Relaxed structures from a DFT study of these cases:
- N on O's site with added H near the interface of amorphous Al2O3 on amorphous InGaZn4O7
- N on O's site near the interface of amorphous Al2O3 on amorphous InGaZn4O7

They can include metastable forms and reference structures, such as a clean host or a free molecule. Learned potentials proposed many of the starting structures, and made any amorphous part.

A periodic cell (Al52Ga11HIn11NO154Zn44), relaxed in r2SCAN:
274
Lattice="11 0 0 0 11 0 0 0 25.5228" pbc="T T T"
Al 3.612 1.351 0.046
Zn 3.545 4.404 0.058
Zn 0.548 1.335 0.183
O 5.507 3.905 0.168
O 8.544 7.739 0.154
Al 10.672 4.584 0.36
Zn 2.198 6.974 0.398
Zn 5.061 8.626 0.361
Ga 6.635 0.492 0.51
Zn 10.49 7.921 0.489
O 6.983 9.722 0.553
In 7.548 5.809 0.674
O 3.184 8.838 0.792
Zn 8.618 2.297 1.416
O 2.95 5.6 1.45
O 5.974 7.194 1.41
O 3.951 1.859 1.707
O 10.426 1.563 1.811
O 6.865 1.359 2.115
O 7.773 3.968 2.073
O 0.834 7.601 2.123
In 7.718 8.448 2.094
O 10.842 4.468 2.153
In 5.713 3.194 2.251
Zn 4.425 6.527 2.368
Zn 1.324 5.714 2.634
O 8.622 6.595 2.567
Zn 2.336 8.881 2.639
Zn 10.75 10.887 2.746
O 9.528 9.406 2.808
O 1.675 10.668 3.018
Ga 3.036 0.941 3.051
Zn 0.326 2.753 3.163
O 4.859 4.869 3.281
In 8.982 4.817 3.636
Zn 10.425 7.731 3.592
O 3.771 7.906 3.626
O 6.911 9.623 3.59
O 2.155 2.417 3.813
O 4.384 0.001 3.858
Zn 6.281 0.644 3.855
O 5.504 2.538 4.377
Zn 5.245 8.971 4.424
O 2.011 5.427 4.464
Ga 8.629 10.049 4.479
In 3.465 3.811 4.637
O 10.269 0.145 4.748
O 10.194 3.283 4.722
Zn 5.714 5.753 4.768
O 10.106 6.171 4.947
O 0.92 8.341 4.897
Zn 2.6 7.286 5.091
O 7.557 5.078 5.246
O 7.677 0.428 5.34
Zn 0.948 10.269 5.272
O 8.992 8.492 5.371
O 6.231 7.408 5.523
Zn 4.257 0.489 5.741
In 0.43 4.75 5.748
Ga 8.009 6.925 5.826
Zn 9.433 1.591 5.856
O 4.674 4.655 6.084
O 2.404 0.195 6.208
In 6.448 3.273 6.177
O 5.092 9.763 6.207
In 10.691 7.83 6.616
O 1.874 3.529 6.682
O 3.243 7.725 6.864
Zn 6.654 10.804 6.894
O 5.401 1.47 7.035
Zn 1.514 1.621 7.045
O 8.179 2.471 7.12
Zn 5.289 8.153 7.248
O 0.685 9.46 7.439
Zn 2.727 9.574 7.446
O 0.616 6.048 7.501
O 10.686 1.475 7.585
N 8.801 7.115 7.573
Zn 4.688 5.154 7.94
H 8.9 6.186 7.979
O 6.217 4.01 8.27
Zn 2.343 6.777 8.258
Zn 9.672 2.858 8.498
Ga 2.035 3.807 8.534
O 6.758 9.69 8.466
Zn 4.248 1.136 8.562
O 5.591 6.775 8.564
Zn 0.01 10.815 8.629
Zn 6.968 2.271 8.736
O 2.599 2.083 8.894
O 3.834 10.264 8.91
O 3.154 5.113 9.139
In 8.302 8.499 9.148
Zn 7.138 5.467 9.193
Zn 10.516 5.593 9.164
O 8.873 4.521 9.291
O 0.509 3.896 9.546
O 9.504 10.116 9.722
O 5.688 1.383 9.94
O 2.406 7.708 9.897
O 8.559 2.047 10.046
Zn 5.711 10.256 10.107
O 1.158 10.962 10.234
O 10.495 7.109 10.33
Zn 5.474 7.333 10.399
O 7.52 7.04 10.459
In 2.848 9.625 10.694
Ga 8.575 0.379 10.829
In 2.135 1.701 10.961
Ga 8.479 3.644 11.111
Ga 1.135 7.271 11.124
Zn 3.497 5.12 11.212
O 6.646 3.956 11.272
O 4.773 8.881 11.281
Ga 5.432 2.509 11.362
Zn 10.79 9.979 11.41
O 7.188 10.384 11.383
O 3.728 3.203 11.52
Zn 0.488 4.374 11.508
O 3.475 0.331 11.815
O 9.646 4.905 11.835
Zn 9.006 6.958 11.751
O 4.957 6.157 11.947
O 1.753 5.772 12.092
O 1.22 8.84 12.072
O 9.807 0.449 12.179
O 0.772 2.627 12.233
O 9.421 8.664 12.655
Zn 6.492 5.319 12.759
O 8.447 2.628 12.862
Zn 4.751 7.855 13.004
Zn 7.757 9.587 13.037
O 5.647 1.648 13.097
Ga 10.187 1.987 13.167
Al 4.143 0.534 13.404
O 8.025 6.244 13.593
Zn 0.025 8.591 13.71
Zn 9.678 5.286 13.798
O 3.025 7.535 13.89
Zn 4.314 3.27 14.034
Ga 7.112 2.422 14.109
Al 2.029 6.069 14.051
O 6.364 8.329 14.106
Zn 1.602 2.635 14.182
O 2.724 4.413 14.242
O 0.23 6.665 14.225
O 3.234 1.645 14.322
O 6.192 4.083 14.311
O 4.246 9.981 14.325
O 10.492 3.71 14.393
O 0.189 1.242 14.463
O 7.211 10.657 14.602
Al 2.872 8.927 14.949
O 1.249 9.626 14.852
Al 7.587 7.311 14.969
Al 5.8 9.768 15.26
Al 0.364 10.983 15.585
O 7.805 1.899 15.755
O 9.072 7.799 15.837
Al 8.134 0.189 15.978
Al 5.895 4.777 16.047
O 4.341 5.69 16.003
O 1.824 6.01 15.992
O 9.707 10.401 15.958
O 4.598 3.247 16.141
Al 10.747 3.752 16.112
Al 2.968 4.421 16.148
Al 0.181 6.709 16.057
O 6.813 6.377 16.217
O 1.486 3.241 16.258
O 5.325 0.156 16.555
O 10.108 5.403 16.585
O 3.195 8.42 16.596
O 6.404 8.91 16.7
O 7.395 4.155 16.973
Al 9.727 8.95 16.978
O 0.89 0.521 17.094
Al 4.828 1.783 17.095
O 0.335 8.19 17.075
O 9.842 2.849 17.253
Al 3.503 6.486 17.404
Al 1.605 1.99 17.544
Al 7.949 2.527 17.532
Al 8.547 5.366 17.539
O 7.736 0.045 17.725
Al 6.415 7.46 17.791
Al 1.929 8.654 17.839
O 3.279 1.533 17.935
O 3.063 4.717 17.931
Al 6.083 10.256 17.985
O 6.153 2.337 18.196
O 5.021 6.548 18.426
O 7.78 6.604 18.559
O 2.419 7.192 18.628
O 9.463 9.431 18.669
O 2.228 10.035 18.85
O 1.084 2.939 18.932
O 8.766 1.914 19.117
Al 10.187 3.074 19.114
O 9.167 4.58 19.093
O 5.962 8.821 19.07
Al 8.937 0.15 19.248
O 5.091 0.143 19.331
Al 3.33 0.351 19.261
Al 2.499 4.184 19.492
Al 5.732 3.092 19.716
O 6.446 4.688 20.047
O 3.932 3.096 20.104
O 1.121 5.296 20.07
Al 5.18 5.926 20.074
O 0.722 8.413 20.142
Al 9.994 8.504 20.064
Al 8.175 5.623 20.152
O 10.668 0.259 20.261
Al 2.013 6.96 20.338
Al 1.177 10.146 20.427
O 9.331 6.991 20.464
O 3.558 5.572 20.633
Al 5.025 8.642 20.568
O 7.747 10.799 20.555
O 2.438 0.429 20.798
Al 6.101 0.345 20.877
O 10.52 3.034 20.951
O 3.297 8.332 20.982
O 5.902 2.072 21.15
O 5.843 7.154 21.181
Al 0.554 4.371 21.432
O 9.515 9.188 21.642
Al 10.735 1.432 21.677
O 5.282 9.983 21.66
Al 4.253 2.628 21.849
O 2.172 3.764 22.048
O 8.36 5.546 22.024
O 1.819 6.638 22.145
Al 9.02 7.296 22.189
Al 8.398 10.479 22.228
O 0.938 10.072 22.366
O 9.222 1.126 22.523
Al 3.27 5.333 22.513
Al 2.339 0.32 22.593
O 3.953 1.147 22.775
O 4.702 4.082 22.813
Al 2.962 8.065 22.758
O 1.056 1.618 22.947
O 6.825 0.32 22.987
O 10.771 4.818 22.973
O 7.617 7.945 22.989
Al 5.963 7.215 23.077
O 4.2 6.821 23.158
O 10.425 7.493 23.274
O 7.538 3.378 23.398
Al 8.939 4.584 23.35
Al 10.607 9.306 23.386
Al 5.056 10.559 23.389
Al 7.886 1.658 23.55
O 3.245 9.842 23.492
Al 0.804 6.36 23.672
Al 1.638 3.271 23.782
O 8.954 9.944 23.896
Al 6.027 4.22 23.998
O 2.263 5.092 24.096
O 5.734 8.86 24.082
O 6.534 5.88 24.2
O 1.928 7.862 24.235
Al 7.688 8.881 24.547
O 3.02 2.744 24.764
Al 2.108 9.567 25.019
O 5.038 0.413 25.084
O 0.391 3.17 25.113
O 9.061 4.724 25.135
O 0.285 9.536 25.099
O 8.005 1.471 25.275
O 0.318 6.157 25.441
O 2.168 0.324 25.493

A periodic cell (Al52Ga11HIn11NO154Zn44), relaxed in r2SCAN:
274
Lattice="11 0 0 0 11 0 0 0 25.5228" pbc="T T T"
Al 3.61 1.348 0.03
Zn 3.557 4.4 0.061
Zn 0.542 1.332 0.157
O 5.519 3.923 0.18
O 8.555 7.73 0.155
Al 10.668 4.579 0.365
Zn 2.217 6.968 0.42
Zn 5.073 8.61 0.366
Ga 6.63 0.474 0.497
Zn 10.498 7.897 0.474
O 6.996 9.707 0.566
In 7.517 5.769 0.671
O 3.199 8.845 0.791
Zn 8.6 2.264 1.423
O 5.963 7.182 1.406
O 2.988 5.591 1.465
O 3.942 1.869 1.687
O 10.422 1.536 1.783
O 6.835 1.338 2.097
O 7.744 3.914 2.068
O 0.9 7.582 2.132
In 7.74 8.4 2.098
O 10.853 4.458 2.15
In 5.683 3.181 2.292
Zn 4.466 6.491 2.427
O 8.551 6.502 2.511
Zn 1.362 5.662 2.634
Zn 2.425 8.882 2.643
Zn 10.719 10.852 2.681
O 9.572 9.303 2.881
Ga 3.065 0.963 3.048
O 1.686 10.669 2.991
Zn 0.335 2.732 3.152
O 4.872 4.865 3.388
In 8.939 4.777 3.623
Zn 10.558 7.715 3.601
O 6.984 9.572 3.608
O 3.819 7.892 3.664
Zn 6.272 0.582 3.811
O 2.164 2.411 3.831
O 4.371 10.935 3.816
O 5.428 2.472 4.369
Zn 5.335 8.906 4.435
O 1.944 5.439 4.5
Ga 8.68 10.049 4.518
O 10.329 0.166 4.682
O 10.181 3.282 4.657
In 3.424 3.828 4.757
Zn 5.832 5.668 4.879
O 0.968 8.414 4.913
O 9.939 6.312 4.954
Zn 1.092 10.375 5.02
Zn 2.608 7.272 5.12
O 7.73 0.529 5.192
O 7.618 4.836 5.329
O 6.443 7.33 5.529
Zn 4.3 0.436 5.713
O 9 8.721 5.742
Zn 9.453 1.599 5.809
In 0.314 4.781 5.81
Ga 8.23 6.945 5.924
O 2.428 0.156 6.194
In 6.454 3.147 6.159
O 4.735 4.588 6.188
O 5.341 9.831 6.152
O 1.881 3.552 6.646
In 10.794 7.992 6.662
H 8.925 4.389 6.817
O 3.372 7.812 6.814
Zn 6.804 0.055 6.917
O 5.27 1.538 7.027
Zn 1.57 1.646 6.978
O 8.027 2.103 7.237
Zn 5.374 8.235 7.185
O 9.768 4.322 7.301
O 0.845 6.241 7.349
O 10.741 1.36 7.482
Zn 2.767 9.595 7.471
N 8.877 6.96 7.767
O 0.843 9.325 7.776
Zn 4.84 5.12 8.05
Zn 2.512 6.851 8.245
O 6.587 4.249 8.294
Zn 9.833 2.742 8.47
Ga 1.977 3.878 8.503
O 5.579 6.887 8.52
O 6.846 9.912 8.489
Zn 4.187 1.198 8.579
Zn 0.113 10.841 8.646
Zn 10.353 5.836 8.691
Zn 7.408 5.943 8.717
O 2.516 2.147 8.919
Zn 6.965 2.439 8.865
O 3.874 10.312 8.924
In 8.37 8.641 8.987
O 3.204 5.088 9.121
O 0.351 4.054 9.383
O 9.541 10.217 9.714
O 5.648 1.491 9.931
O 2.557 7.665 9.955
O 8.66 2.259 10.068
Zn 5.756 10.326 10.102
O 10.549 6.928 10.325
O 1.207 10.988 10.276
O 7.557 7.202 10.369
Zn 5.538 7.367 10.392
In 2.89 9.637 10.697
Ga 8.624 0.478 10.78
In 2.114 1.737 11.003
Ga 1.175 7.244 11.062
Zn 3.486 5.138 11.208
Zn 0.356 4.459 11.311
O 4.844 8.942 11.285
Ga 8.311 3.492 11.443
O 6.542 3.865 11.419
Zn 10.806 10.005 11.392
O 7.175 10.647 11.431
Ga 5.323 2.443 11.451
O 3.663 3.216 11.574
Zn 8.998 7.029 11.649
O 9.47 4.858 11.692
O 3.488 0.366 11.839
O 4.958 6.192 11.92
O 1.209 8.819 12.015
O 9.877 0.539 12.104
O 1.719 5.738 12.072
O 0.723 2.748 12.186
O 9.401 8.727 12.6
Zn 6.435 5.344 12.797
O 8.408 2.512 13.026
Zn 4.745 7.887 12.982
Zn 7.739 9.668 12.996
O 5.576 1.634 13.198
Ga 10.223 2.014 13.177
Al 4.076 0.527 13.465
O 8.017 6.27 13.55
Zn 9.678 5.324 13.7
Zn 0.017 8.607 13.651
O 3.01 7.531 13.862
Al 1.993 6.068 13.998
Zn 1.591 2.712 14.143
Zn 4.292 3.259 14.091
O 6.377 8.368 14.085
Ga 7.024 2.381 14.224
O 2.728 4.431 14.235
O 0.186 6.684 14.164
O 6.186 4.091 14.348
O 3.167 1.645 14.369
O 10.462 3.75 14.362
O 4.222 9.97 14.351
O 0.225 1.263 14.45
O 7.21 10.693 14.617
O 1.236 9.62 14.83
Al 7.593 7.331 14.941
Al 2.853 8.899 14.952
Al 5.799 9.782 15.256
Al 0.374 10.994 15.57
O 7.77 1.897 15.837
O 9.087 7.822 15.809
O 1.759 6.013 15.931
Al 8.124 0.19 16.017
O 4.319 5.715 16.007
Al 0.127 6.742 16.005
O 9.709 10.428 15.963
Al 10.727 3.79 16.09
Al 2.921 4.473 16.138
Al 5.877 4.803 16.064
O 1.461 3.271 16.245
O 4.594 3.263 16.164
O 6.808 6.402 16.194
O 5.32 0.173 16.56
O 10.078 5.43 16.564
O 3.177 8.399 16.6
O 6.383 8.918 16.696
O 7.37 4.184 16.998
Al 9.73 8.969 16.974
O 0.897 0.533 17.079
Al 4.826 1.797 17.117
O 0.329 8.197 17.063
O 9.832 2.888 17.243
Al 3.519 6.509 17.424
Al 1.603 2.009 17.52
Al 8.547 5.376 17.543
Al 7.941 2.566 17.562
O 7.726 0.003 17.752
Al 6.418 7.468 17.785
Al 1.912 8.651 17.845
O 3.271 1.546 17.94
O 3.032 4.748 17.92
Al 6.064 10.256 17.99
O 6.154 2.345 18.221
O 5.037 6.536 18.427
O 7.785 6.619 18.554
O 2.424 7.201 18.641
O 9.476 9.429 18.671
O 2.216 10.039 18.846
O 1.083 2.947 18.918
O 8.78 1.908 19.104
Al 10.195 3.08 19.105
O 9.161 4.581 19.094
O 5.941 8.818 19.066
O 5.077 0.146 19.335
Al 8.931 0.142 19.252
Al 3.315 0.356 19.26
Al 2.491 4.192 19.481
Al 5.725 3.103 19.736
O 3.924 3.111 20.1
O 6.45 4.695 20.06
O 1.121 5.298 20.078
Al 5.185 5.932 20.084
O 0.722 8.412 20.145
Al 9.995 8.502 20.067
Al 8.175 5.626 20.158
O 10.664 0.255 20.266
Al 2.016 6.963 20.348
Al 1.171 10.146 20.431
O 9.331 6.99 20.467
O 3.56 5.582 20.635
Al 5.018 8.646 20.572
O 7.741 10.801 20.56
O 2.429 0.429 20.801
Al 6.094 0.35 20.883
O 10.525 3.033 20.944
O 3.293 8.335 20.989
O 5.884 2.075 21.16
O 5.846 7.163 21.184
Al 0.559 4.366 21.437
O 9.514 9.185 21.645
Al 10.73 1.433 21.676
O 5.276 9.985 21.661
Al 4.224 2.634 21.852
O 2.182 3.758 22.05
O 8.368 5.543 22.028
O 1.822 6.639 22.153
Al 9.025 7.293 22.195
Al 8.395 10.476 22.231
O 0.936 10.069 22.373
O 9.218 1.126 22.521
Al 3.276 5.336 22.517
Al 2.332 0.318 22.599
O 3.942 1.147 22.778
O 4.701 4.084 22.812
Al 2.964 8.064 22.766
O 1.048 1.619 22.949
O 6.821 0.318 22.984
O 10.778 4.812 22.976
O 7.624 7.944 22.994
Al 5.967 7.218 23.08
O 4.205 6.823 23.16
O 10.432 7.49 23.281
O 7.537 3.375 23.398
Al 8.941 4.58 23.354
Al 10.607 9.304 23.392
Al 5.053 10.552 23.39
Al 7.882 1.656 23.548
O 3.245 9.835 23.492
Al 0.813 6.356 23.682
Al 1.639 3.275 23.785
O 8.957 9.944 23.899
Al 6.025 4.218 23.997
O 2.268 5.092 24.098
O 5.739 8.859 24.084
O 6.537 5.876 24.19
O 1.936 7.853 24.251
Al 7.698 8.874 24.556
O 3.028 2.748 24.755
Al 2.112 9.561 25.023
O 5.033 0.402 25.077
O 0.396 3.173 25.113
O 9.061 4.718 25.135
O 0.287 9.527 25.11
O 8.004 1.454 25.268
O 0.328 6.149 25.449
O 2.165 0.323 25.473

A periodic cell (Al52Ga11HIn11NO154Zn44), relaxed in r2SCAN:
274
Lattice="11 0 0 0 11 0 0 0 25.5228" pbc="T T T"
Al 3.603 1.344 0.034
Zn 3.555 4.396 0.04
Zn 0.545 1.349 0.143
O 8.548 7.76 0.142
O 5.499 3.88 0.156
Al 10.672 4.586 0.344
Zn 2.248 6.968 0.381
Zn 5.089 8.628 0.378
Ga 6.621 0.485 0.518
Zn 10.493 7.893 0.472
In 7.545 5.814 0.635
O 6.993 9.72 0.578
O 3.205 8.842 0.784
Zn 8.585 2.303 1.403
O 2.989 5.597 1.444
O 5.99 7.194 1.429
O 3.926 1.84 1.698
O 10.404 1.566 1.773
O 7.738 3.967 2.039
O 6.832 1.355 2.125
O 10.853 4.455 2.137
O 0.891 7.607 2.146
In 7.743 8.422 2.119
In 5.67 3.17 2.256
Zn 4.472 6.483 2.411
O 8.702 6.56 2.431
Zn 1.357 5.699 2.589
Zn 2.445 8.891 2.633
Zn 10.705 10.866 2.627
O 9.559 9.348 2.914
O 1.642 10.648 3.003
Ga 3.037 0.943 3.062
Zn 0.293 2.718 3.179
O 4.869 4.827 3.313
In 9.018 4.832 3.519
Zn 10.532 7.731 3.598
O 6.974 9.657 3.59
O 3.813 7.866 3.662
Zn 6.174 0.58 3.825
O 2.11 2.391 3.806
O 4.308 10.868 3.816
O 5.274 2.436 4.351
Zn 5.426 8.738 4.447
O 1.955 5.479 4.454
Ga 8.644 10.175 4.498
O 10.259 0.31 4.65
O 10.22 3.412 4.72
In 3.398 3.802 4.659
Zn 5.823 5.561 4.853
O 9.831 6.32 4.982
O 6.67 7.192 4.983
O 0.878 8.391 4.984
Zn 0.957 10.361 5.008
O 7.552 4.412 5.127
Zn 2.604 7.332 5.126
O 7.617 0.558 5.298
Zn 4.203 0.166 5.736
In 0.392 4.853 5.748
O 8.979 8.92 5.792
Zn 9.409 1.644 5.895
H 8.127 4.447 5.908
Ga 8.204 7.228 5.916
O 4.646 4.629 6.087
O 2.316 0.111 6.182
In 6.245 2.954 6.209
O 5.322 9.605 6.151
O 1.859 3.542 6.627
In 10.704 7.958 6.749
O 3.195 7.807 6.897
Zn 6.742 10.804 6.9
O 5.258 1.274 7
Zn 1.528 1.627 6.988
O 8.153 2.448 7.171
O 0.652 6.129 7.405
Zn 2.477 9.57 7.511
O 10.7 1.511 7.568
N 8.815 6.965 7.698
Zn 5.06 8.551 7.734
O 0.602 9.427 7.788
Zn 4.731 5.202 7.952
O 6.28 4.088 8.135
Zn 2.366 6.75 8.264
Ga 2.015 3.795 8.496
O 5.589 6.863 8.518
Zn 4.231 1.056 8.614
Zn 9.737 2.895 8.562
O 6.747 9.778 8.555
Zn 7.387 5.729 8.702
Zn 10.954 10.954 8.726
O 3.859 10.115 8.797
O 2.581 2.061 8.869
Zn 7.047 2.473 8.873
Zn 10.213 5.775 8.888
O 3.163 5.08 9.106
In 8.361 8.556 9.086
O 8.784 4.481 9.345
O 0.426 3.998 9.383
O 9.472 10.184 9.797
O 5.697 1.424 9.914
O 2.478 7.656 9.917
O 8.607 2.073 10.108
O 10.515 7.093 10.286
Zn 5.811 10.315 10.264
O 1.212 10.974 10.263
O 7.563 7.144 10.43
Zn 5.588 7.261 10.428
In 2.888 9.59 10.68
Ga 8.597 0.441 10.939
In 2.159 1.71 10.992
Ga 8.44 3.718 11.119
Ga 1.139 7.247 11.082
Zn 3.491 5.123 11.204
O 4.831 8.871 11.246
O 6.611 3.911 11.346
Zn 0.421 4.424 11.334
Ga 5.412 2.488 11.389
Zn 10.812 9.975 11.412
O 3.712 3.199 11.495
O 7.174 10.565 11.579
Zn 9.022 6.973 11.703
O 3.569 0.323 11.755
O 9.627 4.954 11.848
O 4.957 6.152 11.956
O 1.242 8.819 12.038
O 1.739 5.753 12.073
O 9.884 0.457 12.229
O 0.754 2.703 12.168
O 9.444 8.662 12.65
Zn 6.491 5.315 12.779
O 8.468 2.642 12.881
Zn 4.765 7.862 12.987
O 5.638 1.663 13.137
Zn 7.804 9.572 13.092
Ga 10.216 2.038 13.162
Al 4.15 0.534 13.389
O 8.016 6.253 13.61
Zn 0.055 8.597 13.693
Zn 9.692 5.327 13.791
O 3.035 7.543 13.877
Al 2.037 6.074 14.021
Ga 7.132 2.435 14.116
Zn 1.599 2.718 14.141
Zn 4.33 3.252 14.062
O 6.358 8.333 14.117
O 3.19 1.652 14.243
O 2.755 4.432 14.241
O 0.252 6.686 14.236
O 6.206 4.086 14.34
O 4.25 9.994 14.318
O 10.529 3.762 14.391
O 0.217 1.308 14.472
O 7.224 10.646 14.638
O 1.264 9.654 14.825
Al 2.878 8.936 14.935
Al 7.584 7.318 14.978
Al 5.798 9.773 15.266
Al 0.39 0.019 15.563
O 7.811 1.905 15.77
O 9.05 7.843 15.844
Al 8.152 0.2 15.99
O 4.366 5.696 16.017
O 1.853 6.019 15.996
O 9.735 10.436 15.961
O 4.59 3.24 16.144
Al 10.763 3.776 16.11
Al 5.913 4.784 16.055
Al 0.217 6.715 16.063
Al 2.983 4.433 16.151
O 6.844 6.378 16.245
O 1.501 3.266 16.264
O 5.32 0.164 16.561
O 10.118 5.43 16.592
O 3.2 8.437 16.585
O 6.358 8.903 16.711
O 7.401 4.162 16.987
Al 9.747 8.976 16.968
O 0.925 0.527 17.081
Al 4.837 1.787 17.109
O 0.35 8.206 17.062
O 9.858 2.867 17.247
Al 3.51 6.495 17.404
Al 1.617 2.005 17.537
Al 7.964 2.544 17.532
Al 8.544 5.393 17.531
O 7.739 0.022 17.73
Al 6.421 7.469 17.807
Al 1.941 8.672 17.825
O 3.287 1.547 17.948
O 3.079 4.727 17.938
Al 6.079 10.253 17.984
O 6.165 2.34 18.204
O 5.021 6.568 18.44
O 7.782 6.614 18.581
O 2.421 7.209 18.622
O 9.486 9.435 18.67
O 1.093 2.944 18.934
O 2.228 10.041 18.855
O 8.784 1.91 19.102
Al 10.196 3.084 19.104
O 9.169 4.585 19.087
O 5.987 8.831 19.09
Al 8.94 0.146 19.242
O 5.089 0.144 19.333
Al 3.328 0.358 19.264
Al 2.507 4.189 19.491
Al 5.739 3.095 19.721
O 3.938 3.1 20.109
O 6.45 4.69 20.053
O 1.128 5.306 20.063
Al 5.186 5.929 20.078
Al 10.001 8.502 20.066
Al 8.183 5.626 20.152
O 0.728 8.417 20.156
O 10.673 0.261 20.271
Al 2.017 6.97 20.332
Al 1.179 10.149 20.43
O 9.352 6.985 20.474
O 3.563 5.577 20.636
Al 5.033 8.642 20.571
O 7.755 10.807 20.557
O 2.441 0.43 20.805
Al 6.104 0.342 20.87
O 10.518 3.045 20.948
O 3.304 8.336 20.982
O 5.907 2.068 21.153
O 5.847 7.155 21.19
Al 0.556 4.382 21.421
O 9.517 9.186 21.646
Al 10.733 1.443 21.673
O 5.286 9.984 21.663
Al 4.259 2.624 21.848
O 2.169 3.772 22.042
O 8.357 5.549 22.026
O 1.823 6.644 22.144
Al 9.024 7.298 22.194
Al 8.405 10.485 22.226
O 0.942 10.069 22.381
O 9.224 1.136 22.527
Al 3.275 5.338 22.506
Al 2.34 0.32 22.597
O 3.954 1.149 22.783
O 4.701 4.081 22.811
Al 2.966 8.07 22.754
O 1.054 1.621 22.945
O 6.828 0.316 22.993
O 10.777 4.827 22.965
O 7.622 7.946 22.996
Al 5.966 7.22 23.078
O 4.202 6.827 23.163
Al 8.948 4.577 23.335
O 10.427 7.495 23.287
O 7.541 3.376 23.397
Al 10.607 9.307 23.392
Al 5.059 10.558 23.389
O 3.25 9.841 23.493
Al 7.883 1.656 23.552
Al 0.811 6.363 23.669
Al 1.638 3.277 23.767
O 8.96 9.956 23.897
Al 6.026 4.212 23.993
O 2.27 5.096 24.093
O 5.744 8.864 24.092
O 6.522 5.876 24.2
O 1.932 7.863 24.237
Al 7.69 8.896 24.548
O 3.006 2.739 24.76
Al 2.109 9.563 25.017
O 5.031 0.404 25.085
O 0.386 3.179 25.092
O 9.069 4.731 25.116
O 0.284 9.526 25.116
O 7.989 1.464 25.277
O 0.341 6.156 25.449
O 2.156 0.319 25.483
